Relaxed structures from a DFT study of these cases:
- a 2-atom Rh cluster on Cu(111)
- a single Rh adatom on Cu(111)
- a 3-atom Rh cluster on Cu(111)
- a 4-atom Rh cluster on Cu(111)
- a 5-atom Rh cluster on Cu(111)
- a 6-atom Rh cluster on Cu(111)

They can include metastable forms and reference structures, such as a clean host or a free molecule. Learned potentials proposed many of the starting structures, and made any amorphous part.

A slab (Cu64Rh, net moment 1.3 μB), relaxed in r2SCAN+rVV10 with the first 32 atoms held:
65
Lattice="10.0709 0 0 5.0354 8.7217 0 0 0 24.7" pbc="T T F"
Cu 1.259 0.727 2
Cu 3.777 0.727 2
Cu 6.294 0.727 2
Cu 8.812 0.727 2
Cu 2.518 2.907 2
Cu 5.035 2.907 2
Cu 7.553 2.907 2
Cu 10.071 2.907 2
Cu 3.777 5.088 2
Cu 6.294 5.088 2
Cu 8.812 5.088 2
Cu 11.33 5.088 2
Cu 5.035 7.268 2
Cu 7.553 7.268 2
Cu 10.071 7.268 2
Cu 12.589 7.268 2
Cu 2.518 1.454 4.056
Cu 5.035 1.454 4.056
Cu 7.553 1.454 4.056
Cu 10.071 1.454 4.056
Cu 3.777 3.634 4.056
Cu 6.294 3.634 4.056
Cu 8.812 3.634 4.056
Cu 11.33 3.634 4.056
Cu 5.035 5.814 4.056
Cu 7.553 5.814 4.056
Cu 10.071 5.814 4.056
Cu 12.589 5.814 4.056
Cu 6.294 7.995 4.056
Cu 8.812 7.995 4.056
Cu 11.33 7.995 4.056
Cu 13.848 7.995 4.056
Cu 0.005 0.006 6.106
Cu 2.51 0.004 6.105
Cu 1.258 2.179 6.081
Cu 3.78 2.177 6.079
Cu 6.292 2.181 6.085
Cu 8.803 2.176 6.076
Cu 2.518 4.361 6.082
Cu 5.029 4.363 6.104
Cu 7.56 4.363 6.104
Cu 10.071 4.36 6.082
Cu 3.775 6.534 6.104
Cu 6.293 6.541 6.093
Cu 8.811 6.532 6.103
Cu 11.328 6.544 6.082
Cu 10.067 8.719 6.086
Cu 12.589 8.719 6.086
Cu 3.784 0.716 8.122
Cu 6.291 0.725 8.119
Cu 8.796 0.713 8.124
Cu 2.571 2.878 8.096
Cu 5.047 2.903 8.122
Cu 7.532 2.903 8.122
Cu 10.001 2.87 8.09
Cu 6.29 5.091 8.129
Cu 11.328 5.147 8.107
Cu 5.035 7.268 8.13
Cu 7.546 7.27 8.129
Cu 10.063 7.28 8.123
Cu 12.59 7.281 8.123
Cu 1.254 0.755 8.176
Cu 3.756 5.078 8.168
Cu 8.824 5.078 8.17
Rh 11.3 3.608 9.96

A slab (Cu64Rh, net moment 1.4 μB), relaxed in r2SCAN+rVV10 with the first 32 atoms held:
65
Lattice="10.0709 0 0 5.0354 8.7217 0 0 0 24.7" pbc="T T F"
Cu 1.259 0.727 2
Cu 3.777 0.727 2
Cu 6.294 0.727 2
Cu 8.812 0.727 2
Cu 2.518 2.907 2
Cu 5.035 2.907 2
Cu 7.553 2.907 2
Cu 10.071 2.907 2
Cu 3.777 5.088 2
Cu 6.294 5.088 2
Cu 8.812 5.088 2
Cu 11.33 5.088 2
Cu 5.035 7.268 2
Cu 7.553 7.268 2
Cu 10.071 7.268 2
Cu 12.589 7.268 2
Cu 2.518 1.454 4.056
Cu 5.035 1.454 4.056
Cu 7.553 1.454 4.056
Cu 10.071 1.454 4.056
Cu 3.777 3.634 4.056
Cu 6.294 3.634 4.056
Cu 8.812 3.634 4.056
Cu 11.33 3.634 4.056
Cu 5.035 5.814 4.056
Cu 7.553 5.814 4.056
Cu 10.071 5.814 4.056
Cu 12.589 5.814 4.056
Cu 6.294 7.995 4.056
Cu 8.812 7.995 4.056
Cu 11.33 7.995 4.056
Cu 13.848 7.995 4.056
Cu 0.002 0.001 6.104
Cu 2.509 0.002 6.103
Cu 3.779 2.174 6.077
Cu 6.291 2.18 6.084
Cu 8.803 2.175 6.078
Cu 11.326 2.176 6.079
Cu 5.024 4.362 6.103
Cu 7.556 4.362 6.104
Cu 10.067 4.358 6.08
Cu 12.584 4.357 6.081
Cu 3.772 6.53 6.103
Cu 6.291 6.539 6.091
Cu 8.81 6.531 6.104
Cu 11.326 6.544 6.078
Cu 10.066 8.718 6.086
Cu 12.588 8.718 6.085
Cu 3.783 0.712 8.124
Cu 6.29 0.724 8.118
Cu 8.798 0.714 8.122
Cu 2.572 2.867 8.093
Cu 5.047 2.901 8.121
Cu 7.535 2.9 8.12
Cu 10.015 2.872 8.092
Cu 6.293 5.088 8.129
Cu 11.326 5.151 8.098
Cu 5.035 7.266 8.129
Cu 7.547 7.263 8.13
Cu 10.062 7.28 8.123
Cu 12.59 7.279 8.122
Cu 1.256 0.747 8.17
Cu 3.757 5.075 8.169
Cu 8.829 5.072 8.169
Rh 11.34 3.627 9.958

A slab (Cu64Rh), relaxed in RPBE with the first 32 atoms held:
65
Lattice="10.3891 0 0 5.1946 8.9972 0 0 0 25.4805" pbc="T T F"
Cu 1.299 0.75 2.063
Cu 3.896 0.75 2.063
Cu 6.493 0.75 2.063
Cu 9.091 0.75 2.063
Cu 2.598 2.999 2.063
Cu 5.194 2.999 2.063
Cu 7.792 2.999 2.063
Cu 10.389 2.999 2.063
Cu 3.896 5.249 2.063
Cu 6.493 5.249 2.063
Cu 9.091 5.249 2.063
Cu 11.688 5.249 2.063
Cu 5.194 7.498 2.063
Cu 7.792 7.498 2.063
Cu 10.389 7.498 2.063
Cu 12.987 7.498 2.063
Cu 2.598 1.5 4.184
Cu 5.194 1.5 4.184
Cu 7.792 1.5 4.184
Cu 10.389 1.5 4.184
Cu 3.896 3.749 4.184
Cu 6.493 3.749 4.184
Cu 9.091 3.749 4.184
Cu 11.688 3.749 4.184
Cu 5.194 5.998 4.184
Cu 7.792 5.998 4.184
Cu 10.389 5.998 4.184
Cu 12.987 5.998 4.184
Cu 6.493 8.248 4.184
Cu 9.091 8.248 4.184
Cu 11.688 8.248 4.184
Cu 14.286 8.248 4.184
Cu 0.006 0.005 6.292
Cu 2.589 0.005 6.292
Cu 1.298 2.249 6.272
Cu 3.9 2.246 6.266
Cu 9.086 2.247 6.267
Cu 6.493 2.251 6.271
Cu 5.185 4.502 6.292
Cu 7.799 4.502 6.292
Cu 10.389 4.498 6.272
Cu 12.985 4.497 6.272
Cu 3.894 6.738 6.292
Cu 6.492 6.747 6.278
Cu 9.091 6.739 6.292
Cu 11.687 6.751 6.266
Cu 10.386 8.995 6.271
Cu 12.988 8.995 6.271
Cu 3.908 0.736 8.37
Cu 6.492 0.749 8.365
Cu 9.078 0.737 8.37
Cu 1.298 0.773 8.427
Cu 2.66 2.96 8.353
Cu 5.211 2.994 8.37
Cu 7.774 2.994 8.37
Cu 10.327 2.963 8.357
Cu 3.874 5.235 8.427
Cu 9.11 5.236 8.425
Cu 6.492 5.25 8.379
Cu 11.686 5.32 8.357
Cu 5.196 7.496 8.379
Cu 7.788 7.496 8.379
Cu 10.383 7.514 8.37
Cu 12.99 7.514 8.37
Rh 11.693 3.745 10.208

A slab (Cu64Rh), relaxed in PBEsol with the first 32 atoms held:
65
Lattice="10.08 0 0 5.04 8.7295 0 0 0 24.7222" pbc="T T F"
Cu 1.26 0.728 2.002
Cu 3.78 0.728 2.002
Cu 6.3 0.728 2.002
Cu 8.82 0.728 2.002
Cu 2.52 2.91 2.002
Cu 5.04 2.91 2.002
Cu 7.56 2.91 2.002
Cu 10.08 2.91 2.002
Cu 3.78 5.093 2.002
Cu 6.3 5.093 2.002
Cu 8.82 5.093 2.002
Cu 11.34 5.093 2.002
Cu 5.04 7.275 2.002
Cu 7.56 7.275 2.002
Cu 10.08 7.275 2.002
Cu 12.6 7.275 2.002
Cu 2.52 1.455 4.06
Cu 5.04 1.455 4.06
Cu 7.56 1.455 4.06
Cu 10.08 1.455 4.06
Cu 3.78 3.637 4.06
Cu 6.3 3.637 4.06
Cu 8.82 3.637 4.06
Cu 11.34 3.637 4.06
Cu 5.04 5.819 4.06
Cu 7.56 5.819 4.06
Cu 10.08 5.819 4.06
Cu 12.6 5.819 4.06
Cu 6.3 8.002 4.06
Cu 8.82 8.002 4.06
Cu 11.34 8.002 4.06
Cu 13.861 8.002 4.06
Cu 0.006 0.004 6.11
Cu 2.512 0.004 6.11
Cu 1.259 2.181 6.089
Cu 3.785 2.178 6.081
Cu 6.299 2.184 6.09
Cu 8.813 2.179 6.083
Cu 2.519 4.364 6.09
Cu 5.031 4.368 6.11
Cu 7.566 4.368 6.11
Cu 10.079 4.364 6.089
Cu 3.778 6.537 6.11
Cu 6.299 6.546 6.096
Cu 8.82 6.538 6.11
Cu 11.339 6.553 6.082
Cu 10.077 8.727 6.091
Cu 12.602 8.727 6.09
Cu 3.791 0.714 8.128
Cu 6.299 0.726 8.121
Cu 8.808 0.715 8.128
Cu 2.583 2.87 8.102
Cu 5.055 2.905 8.127
Cu 7.543 2.905 8.127
Cu 10.018 2.874 8.105
Cu 6.299 5.094 8.135
Cu 11.338 5.164 8.106
Cu 5.041 7.273 8.135
Cu 7.556 7.272 8.135
Cu 10.074 7.29 8.128
Cu 12.603 7.289 8.128
Cu 1.259 0.752 8.183
Cu 3.757 5.078 8.183
Cu 8.84 5.079 8.182
Rh 11.346 3.634 9.915

A slab (Cu64Rh2, net moment 2.9 μB), relaxed in r2SCAN+rVV10 with the first 32 atoms held:
66
Lattice="10.0709 0 0 5.0354 8.7217 0 0 0 24.7" pbc="T T F"
Cu 1.259 0.727 2
Cu 3.777 0.727 2
Cu 6.294 0.727 2
Cu 8.812 0.727 2
Cu 2.518 2.907 2
Cu 5.035 2.907 2
Cu 7.553 2.907 2
Cu 10.071 2.907 2
Cu 3.777 5.088 2
Cu 6.294 5.088 2
Cu 8.812 5.088 2
Cu 11.33 5.088 2
Cu 5.035 7.268 2
Cu 7.553 7.268 2
Cu 10.071 7.268 2
Cu 12.589 7.268 2
Cu 2.518 1.454 4.056
Cu 5.035 1.454 4.056
Cu 7.553 1.454 4.056
Cu 10.071 1.454 4.056
Cu 3.777 3.634 4.056
Cu 6.294 3.634 4.056
Cu 8.812 3.634 4.056
Cu 11.33 3.634 4.056
Cu 5.035 5.814 4.056
Cu 7.553 5.814 4.056
Cu 10.071 5.814 4.056
Cu 12.589 5.814 4.056
Cu 6.294 7.995 4.056
Cu 8.812 7.995 4.056
Cu 11.33 7.995 4.056
Cu 13.848 7.995 4.056
Cu 3.812 6.526 6.045
Cu 11.313 6.533 6.045
Cu 2.526 0.006 6.102
Cu 5.058 0.013 6.107
Cu 7.556 0.021 6.059
Cu 1.264 2.184 6.099
Cu 3.781 2.185 6.096
Cu 6.303 2.157 6.133
Cu 8.822 2.196 6.079
Cu 5.038 4.352 6.107
Cu 7.556 4.36 6.095
Cu 10.081 4.373 6.103
Cu 12.588 4.379 6.12
Cu 6.292 6.545 6.103
Cu 8.802 6.546 6.077
Cu 5.04 8.718 6.096
Cu 12.619 7.217 7.918
Cu 1.264 0.737 8.147
Cu 3.787 0.737 8.135
Cu 8.836 0.802 8.088
Cu 2.528 2.914 8.132
Cu 5.051 2.885 8.143
Cu 7.553 2.913 8.135
Cu 10.086 2.937 8.123
Cu 6.295 5.084 8.13
Cu 8.802 5.093 8.139
Cu 7.532 7.272 8.124
Cu 10.002 7.276 8.085
Cu 3.793 5.084 8.173
Cu 11.324 5.104 8.205
Cu 5.041 7.272 8.19
Cu 6.348 0.646 8.316
Rh 11.421 6.935 10.034
Rh 13.508 8.088 10.02

A slab (Cu64Rh2, net moment 2.8 μB), relaxed in r2SCAN+rVV10 with the first 32 atoms held:
66
Lattice="10.0709 0 0 5.0354 8.7217 0 0 0 24.7" pbc="T T F"
Cu 1.259 0.727 2
Cu 3.777 0.727 2
Cu 6.294 0.727 2
Cu 8.812 0.727 2
Cu 2.518 2.907 2
Cu 5.035 2.907 2
Cu 7.553 2.907 2
Cu 10.071 2.907 2
Cu 3.777 5.088 2
Cu 6.294 5.088 2
Cu 8.812 5.088 2
Cu 11.33 5.088 2
Cu 5.035 7.268 2
Cu 7.553 7.268 2
Cu 10.071 7.268 2
Cu 12.589 7.268 2
Cu 2.518 1.454 4.056
Cu 5.035 1.454 4.056
Cu 7.553 1.454 4.056
Cu 10.071 1.454 4.056
Cu 3.777 3.634 4.056
Cu 6.294 3.634 4.056
Cu 8.812 3.634 4.056
Cu 11.33 3.634 4.056
Cu 5.035 5.814 4.056
Cu 7.553 5.814 4.056
Cu 10.071 5.814 4.056
Cu 12.589 5.814 4.056
Cu 6.294 7.995 4.056
Cu 8.812 7.995 4.056
Cu 11.33 7.995 4.056
Cu 13.848 7.995 4.056
Cu 0 -0.001 6.084
Cu 5.04 0.005 6.096
Cu 7.548 0.003 6.1
Cu 1.261 2.182 6.098
Cu 3.765 2.178 6.064
Cu 6.3 2.176 6.076
Cu 8.809 2.182 6.098
Cu 2.524 4.357 6.114
Cu 5.032 4.372 6.064
Cu 7.551 4.355 6.095
Cu 10.066 4.362 6.1
Cu 3.775 6.538 6.098
Cu 6.296 6.543 6.083
Cu 8.815 6.539 6.107
Cu 11.325 6.544 6.1
Cu 7.553 8.718 6.083
Cu 4.983 2.939 8.024
Cu 1.253 0.721 8.122
Cu 3.739 0.708 8.109
Cu 8.833 0.714 8.121
Cu 10.088 2.906 8.13
Cu 6.291 5.127 8.112
Cu 11.331 5.087 8.133
Cu 5.037 7.276 8.122
Cu 7.551 7.267 8.129
Cu 12.597 7.256 8.13
Cu 6.335 0.702 8.16
Cu 2.514 2.894 8.164
Cu 7.6 2.884 8.151
Cu 3.784 5.098 8.162
Cu 8.806 5.084 8.156
Cu 10.071 7.276 8.156
Rh 5.007 1.543 10.062
Rh 6.218 3.602 10.059

A slab (Cu64Rh2, net moment 2.3 μB), relaxed in RPBE with the first 32 atoms held:
66
Lattice="10.3891 0 0 5.1946 8.9972 0 0 0 25.4805" pbc="T T F"
Cu 1.299 0.75 2.063
Cu 3.896 0.75 2.063
Cu 6.493 0.75 2.063
Cu 9.091 0.75 2.063
Cu 2.598 2.999 2.063
Cu 5.194 2.999 2.063
Cu 7.792 2.999 2.063
Cu 10.389 2.999 2.063
Cu 3.896 5.249 2.063
Cu 6.493 5.249 2.063
Cu 9.091 5.249 2.063
Cu 11.688 5.249 2.063
Cu 5.194 7.498 2.063
Cu 7.792 7.498 2.063
Cu 10.389 7.498 2.063
Cu 12.987 7.498 2.063
Cu 2.598 1.5 4.184
Cu 5.194 1.5 4.184
Cu 7.792 1.5 4.184
Cu 10.389 1.5 4.184
Cu 3.896 3.749 4.184
Cu 6.493 3.749 4.184
Cu 9.091 3.749 4.184
Cu 11.688 3.749 4.184
Cu 5.194 5.998 4.184
Cu 7.792 5.998 4.184
Cu 10.389 5.998 4.184
Cu 12.987 5.998 4.184
Cu 6.493 8.248 4.184
Cu 9.091 8.248 4.184
Cu 11.688 8.248 4.184
Cu 14.286 8.248 4.184
Cu 7.788 0.015 6.248
Cu 3.926 6.728 6.229
Cu 11.662 6.739 6.231
Cu 2.598 0.003 6.288
Cu 5.212 0.01 6.295
Cu 3.893 2.25 6.284
Cu 6.496 2.216 6.324
Cu 9.093 2.264 6.263
Cu 11.685 2.251 6.285
Cu 5.189 4.483 6.293
Cu 7.785 4.493 6.282
Cu 10.392 4.512 6.293
Cu 12.973 4.518 6.311
Cu 6.477 6.749 6.293
Cu 9.069 6.751 6.262
Cu 5.191 8.989 6.283
Cu 13.016 7.425 8.162
Cu 9.114 0.838 8.331
Cu 10.296 7.506 8.328
Cu 1.301 0.762 8.391
Cu 3.905 0.759 8.383
Cu 2.602 3.005 8.381
Cu 5.209 2.967 8.391
Cu 7.782 3 8.384
Cu 10.401 3.035 8.367
Cu 3.912 5.232 8.417
Cu 6.483 5.242 8.377
Cu 9.068 5.252 8.384
Cu 7.753 7.501 8.369
Cu 11.673 5.273 8.482
Cu 5.18 7.51 8.469
Cu 6.558 0.633 8.63
Rh 11.75 7.206 10.301
Rh 13.878 8.393 10.288

A slab (Cu64Rh2, net moment 2 μB), relaxed in PBEsol with the first 32 atoms held:
66
Lattice="10.08 0 0 5.04 8.7295 0 0 0 24.7222" pbc="T T F"
Cu 1.26 0.728 2.002
Cu 3.78 0.728 2.002
Cu 6.3 0.728 2.002
Cu 8.82 0.728 2.002
Cu 2.52 2.91 2.002
Cu 5.04 2.91 2.002
Cu 7.56 2.91 2.002
Cu 10.08 2.91 2.002
Cu 3.78 5.093 2.002
Cu 6.3 5.093 2.002
Cu 8.82 5.093 2.002
Cu 11.34 5.093 2.002
Cu 5.04 7.275 2.002
Cu 7.56 7.275 2.002
Cu 10.08 7.275 2.002
Cu 12.6 7.275 2.002
Cu 2.52 1.455 4.06
Cu 5.04 1.455 4.06
Cu 7.56 1.455 4.06
Cu 10.08 1.455 4.06
Cu 3.78 3.637 4.06
Cu 6.3 3.637 4.06
Cu 8.82 3.637 4.06
Cu 11.34 3.637 4.06
Cu 5.04 5.819 4.06
Cu 7.56 5.819 4.06
Cu 10.08 5.819 4.06
Cu 12.6 5.819 4.06
Cu 6.3 8.002 4.06
Cu 8.82 8.002 4.06
Cu 11.34 8.002 4.06
Cu 13.861 8.002 4.06
Cu 3.812 6.527 6.049
Cu 11.314 6.534 6.05
Cu 2.521 0.002 6.107
Cu 5.056 0.009 6.115
Cu 7.557 0.019 6.065
Cu 3.777 2.182 6.102
Cu 6.301 2.153 6.141
Cu 8.823 2.196 6.083
Cu 11.338 2.183 6.105
Cu 5.033 4.351 6.115
Cu 7.554 4.359 6.101
Cu 10.083 4.373 6.11
Cu 12.592 4.38 6.128
Cu 6.29 6.547 6.109
Cu 8.801 6.548 6.082
Cu 5.037 8.722 6.102
Cu 12.624 7.216 7.913
Cu 3.787 0.735 8.143
Cu 8.841 0.807 8.098
Cu 2.526 2.914 8.139
Cu 5.05 2.883 8.149
Cu 7.551 2.91 8.143
Cu 10.09 2.938 8.128
Cu 6.293 5.084 8.136
Cu 8.802 5.093 8.143
Cu 7.531 7.276 8.13
Cu 9.997 7.282 8.093
Cu 1.262 0.736 8.151
Cu 3.789 5.088 8.188
Cu 11.327 5.103 8.222
Cu 5.042 7.276 8.206
Cu 6.353 0.632 8.344
Rh 11.426 6.926 9.998
Rh 13.518 8.086 9.983

A slab (Cu64Rh3, net moment 3 μB), relaxed in r2SCAN+rVV10 with the first 32 atoms held:
67
Lattice="10.0709 0 0 5.0354 8.7217 0 0 0 24.7" pbc="T T F"
Cu 1.259 0.727 2
Cu 3.777 0.727 2
Cu 6.294 0.727 2
Cu 8.812 0.727 2
Cu 2.518 2.907 2
Cu 5.035 2.907 2
Cu 7.553 2.907 2
Cu 10.071 2.907 2
Cu 3.777 5.088 2
Cu 6.294 5.088 2
Cu 8.812 5.088 2
Cu 11.33 5.088 2
Cu 5.035 7.268 2
Cu 7.553 7.268 2
Cu 10.071 7.268 2
Cu 12.589 7.268 2
Cu 2.518 1.454 4.056
Cu 5.035 1.454 4.056
Cu 7.553 1.454 4.056
Cu 10.071 1.454 4.056
Cu 3.777 3.634 4.056
Cu 6.294 3.634 4.056
Cu 8.812 3.634 4.056
Cu 11.33 3.634 4.056
Cu 5.035 5.814 4.056
Cu 7.553 5.814 4.056
Cu 10.071 5.814 4.056
Cu 12.589 5.814 4.056
Cu 6.294 7.995 4.056
Cu 8.812 7.995 4.056
Cu 11.33 7.995 4.056
Cu 13.848 7.995 4.056
Cu 2.517 0.015 6.064
Cu 5.015 0.021 6.102
Cu 7.545 -0.001 6.109
Cu 3.759 2.152 6.132
Cu 6.297 2.187 6.109
Cu 8.816 2.174 6.109
Cu 11.313 2.212 6.058
Cu 5.015 4.33 6.058
Cu 2.517 4.361 6.102
Cu 7.581 4.367 6.102
Cu 10.055 4.389 6.132
Cu 3.809 6.54 6.132
Cu 6.281 6.533 6.064
Cu 8.825 6.534 6.064
Cu 11.365 6.539 6.058
Cu 5.026 8.693 6.102
Cu 1.206 0.833 8.018
Cu 6.228 4.989 8.019
Cu 7.553 7.269 7.976
Cu 10.189 7.26 8.019
Cu 2.507 2.912 8.147
Cu 5.003 2.857 8.136
Cu 10.043 2.96 8.136
Cu 3.777 5.076 8.146
Cu 11.339 5.094 8.146
Cu 12.648 7.265 8.136
Cu 6.293 0.726 8.152
Cu 8.813 0.726 8.152
Cu 7.553 2.909 8.152
Cu 3.741 0.667 8.353
Cu 8.778 5.149 8.351
Cu 5.106 7.267 8.352
Rh 6.844 6.015 10.065
Rh 8.992 7.281 10.065
Rh 6.822 8.51 10.065

A slab (Cu64Rh3, net moment 1.9 μB), relaxed in RPBE with the first 32 atoms held:
67
Lattice="10.3891 0 0 5.1946 8.9972 0 0 0 25.4805" pbc="T T F"
Cu 1.299 0.75 2.063
Cu 3.896 0.75 2.063
Cu 6.493 0.75 2.063
Cu 9.091 0.75 2.063
Cu 2.598 2.999 2.063
Cu 5.194 2.999 2.063
Cu 7.792 2.999 2.063
Cu 10.389 2.999 2.063
Cu 3.896 5.249 2.063
Cu 6.493 5.249 2.063
Cu 9.091 5.249 2.063
Cu 11.688 5.249 2.063
Cu 5.194 7.498 2.063
Cu 7.792 7.498 2.063
Cu 10.389 7.498 2.063
Cu 12.987 7.498 2.063
Cu 2.598 1.5 4.184
Cu 5.194 1.5 4.184
Cu 7.792 1.5 4.184
Cu 10.389 1.5 4.184
Cu 3.896 3.749 4.184
Cu 6.493 3.749 4.184
Cu 9.091 3.749 4.184
Cu 11.688 3.749 4.184
Cu 5.194 5.998 4.184
Cu 7.792 5.998 4.184
Cu 10.389 5.998 4.184
Cu 12.987 5.998 4.184
Cu 6.493 8.248 4.184
Cu 9.091 8.248 4.184
Cu 11.688 8.248 4.184
Cu 14.286 8.248 4.184
Cu 11.671 2.278 6.249
Cu 5.178 4.47 6.249
Cu 11.721 6.748 6.249
Cu 2.597 0.014 6.252
Cu 5.173 0.02 6.292
Cu 7.786 0 6.292
Cu 3.878 2.218 6.318
Cu 9.094 2.244 6.292
Cu 6.496 2.255 6.293
Cu 2.597 4.499 6.285
Cu 7.819 4.507 6.292
Cu 10.371 4.53 6.318
Cu 3.932 6.748 6.318
Cu 6.481 6.741 6.252
Cu 9.103 6.741 6.252
Cu 5.188 8.969 6.292
Cu 7.792 7.498 8.222
Cu 1.248 0.855 8.277
Cu 6.428 5.152 8.277
Cu 10.506 7.489 8.277
Cu 6.493 0.749 8.395
Cu 9.091 0.75 8.395
Cu 5.162 2.946 8.379
Cu 2.588 3.005 8.39
Cu 7.791 3 8.395
Cu 10.36 3.054 8.379
Cu 3.896 5.237 8.39
Cu 11.698 5.254 8.39
Cu 13.048 7.496 8.379
Cu 3.858 0.683 8.628
Cu 9.052 5.315 8.628
Cu 5.272 7.498 8.628
Rh 7.073 6.231 10.363
Rh 9.249 7.509 10.363
Rh 7.054 8.754 10.363

A slab (Cu64Rh3, net moment 1.5 μB), relaxed in PBEsol with the first 32 atoms held:
67
Lattice="10.08 0 0 5.04 8.7295 0 0 0 24.7222" pbc="T T F"
Cu 1.26 0.728 2.002
Cu 3.78 0.728 2.002
Cu 6.3 0.728 2.002
Cu 8.82 0.728 2.002
Cu 2.52 2.91 2.002
Cu 5.04 2.91 2.002
Cu 7.56 2.91 2.002
Cu 10.08 2.91 2.002
Cu 3.78 5.093 2.002
Cu 6.3 5.093 2.002
Cu 8.82 5.093 2.002
Cu 11.34 5.093 2.002
Cu 5.04 7.275 2.002
Cu 7.56 7.275 2.002
Cu 10.08 7.275 2.002
Cu 12.6 7.275 2.002
Cu 2.52 1.455 4.06
Cu 5.04 1.455 4.06
Cu 7.56 1.455 4.06
Cu 10.08 1.455 4.06
Cu 3.78 3.637 4.06
Cu 6.3 3.637 4.06
Cu 8.82 3.637 4.06
Cu 11.34 3.637 4.06
Cu 5.04 5.819 4.06
Cu 7.56 5.819 4.06
Cu 10.08 5.819 4.06
Cu 12.6 5.819 4.06
Cu 6.3 8.002 4.06
Cu 8.82 8.002 4.06
Cu 11.34 8.002 4.06
Cu 13.861 8.002 4.06
Cu 2.52 0.016 6.07
Cu 5.02 0.022 6.108
Cu 7.553 0 6.113
Cu 3.762 2.155 6.138
Cu 6.303 2.189 6.113
Cu 8.824 2.176 6.113
Cu 11.324 2.215 6.065
Cu 5.02 4.335 6.066
Cu 2.52 4.365 6.107
Cu 7.589 4.371 6.108
Cu 10.064 4.394 6.137
Cu 3.813 6.546 6.137
Cu 6.286 6.539 6.07
Cu 8.834 6.539 6.07
Cu 11.375 6.545 6.065
Cu 5.031 8.701 6.108
Cu 1.209 0.833 8.027
Cu 6.234 4.995 8.027
Cu 7.56 7.275 7.98
Cu 10.197 7.266 8.027
Cu 5.008 2.86 8.142
Cu 10.052 2.962 8.142
Cu 12.659 7.272 8.142
Cu 6.299 0.727 8.158
Cu 8.821 0.727 8.158
Cu 2.51 2.915 8.153
Cu 7.56 2.911 8.158
Cu 3.78 5.081 8.152
Cu 11.349 5.098 8.152
Cu 3.745 0.667 8.364
Cu 8.785 5.153 8.363
Cu 5.11 7.274 8.363
Rh 6.859 6.035 10.06
Rh 8.984 7.288 10.06
Rh 6.837 8.501 10.06

A slab (Cu64Rh4, net moment 5 μB), relaxed in r2SCAN+rVV10 with the first 32 atoms held:
68
Lattice="10.0709 0 0 5.0354 8.7217 0 0 0 24.7" pbc="T T F"
Cu 1.259 0.727 2
Cu 3.777 0.727 2
Cu 6.294 0.727 2
Cu 8.812 0.727 2
Cu 2.518 2.907 2
Cu 5.035 2.907 2
Cu 7.553 2.907 2
Cu 10.071 2.907 2
Cu 3.777 5.088 2
Cu 6.294 5.088 2
Cu 8.812 5.088 2
Cu 11.33 5.088 2
Cu 5.035 7.268 2
Cu 7.553 7.268 2
Cu 10.071 7.268 2
Cu 12.589 7.268 2
Cu 2.518 1.454 4.056
Cu 5.035 1.454 4.056
Cu 7.553 1.454 4.056
Cu 10.071 1.454 4.056
Cu 3.777 3.634 4.056
Cu 6.294 3.634 4.056
Cu 8.812 3.634 4.056
Cu 11.33 3.634 4.056
Cu 5.035 5.814 4.056
Cu 7.553 5.814 4.056
Cu 10.071 5.814 4.056
Cu 12.589 5.814 4.056
Cu 6.294 7.995 4.056
Cu 8.812 7.995 4.056
Cu 11.33 7.995 4.056
Cu 13.848 7.995 4.056
Cu 11.316 6.55 6.034
Cu 2.516 0.002 6.111
Cu 5.037 0.004 6.098
Cu 7.556 0.023 6.071
Cu 3.777 2.179 6.104
Cu 6.297 2.178 6.105
Cu 8.826 2.174 6.131
Cu 11.332 2.189 6.118
Cu 10.052 4.348 6.071
Cu 2.535 4.356 6.064
Cu 5.045 4.355 6.093
Cu 7.555 4.36 6.104
Cu 3.789 6.53 6.066
Cu 6.295 6.543 6.105
Cu 8.809 6.54 6.097
Cu 15.101 8.716 6.119
Cu 11.331 5.075 7.976
Cu 12.602 7.278 7.979
Cu 1.255 0.731 8.147
Cu 3.776 0.731 8.148
Cu 5.049 2.899 8.145
Cu 7.56 2.904 8.149
Cu 3.821 5.061 8.128
Cu 6.306 5.081 8.145
Cu 7.546 7.268 8.148
Cu 10.034 7.287 8.127
Cu 6.29 0.747 8.174
Cu 8.808 0.719 8.205
Cu 2.538 2.889 8.174
Cu 10.079 2.92 8.208
Cu 8.789 5.082 8.168
Cu 5.058 7.261 8.179
Rh 12.404 4.495 10.132
Rh 10.276 5.717 10.122
Rh 13.63 6.618 10.134
Rh 11.506 7.849 10.124
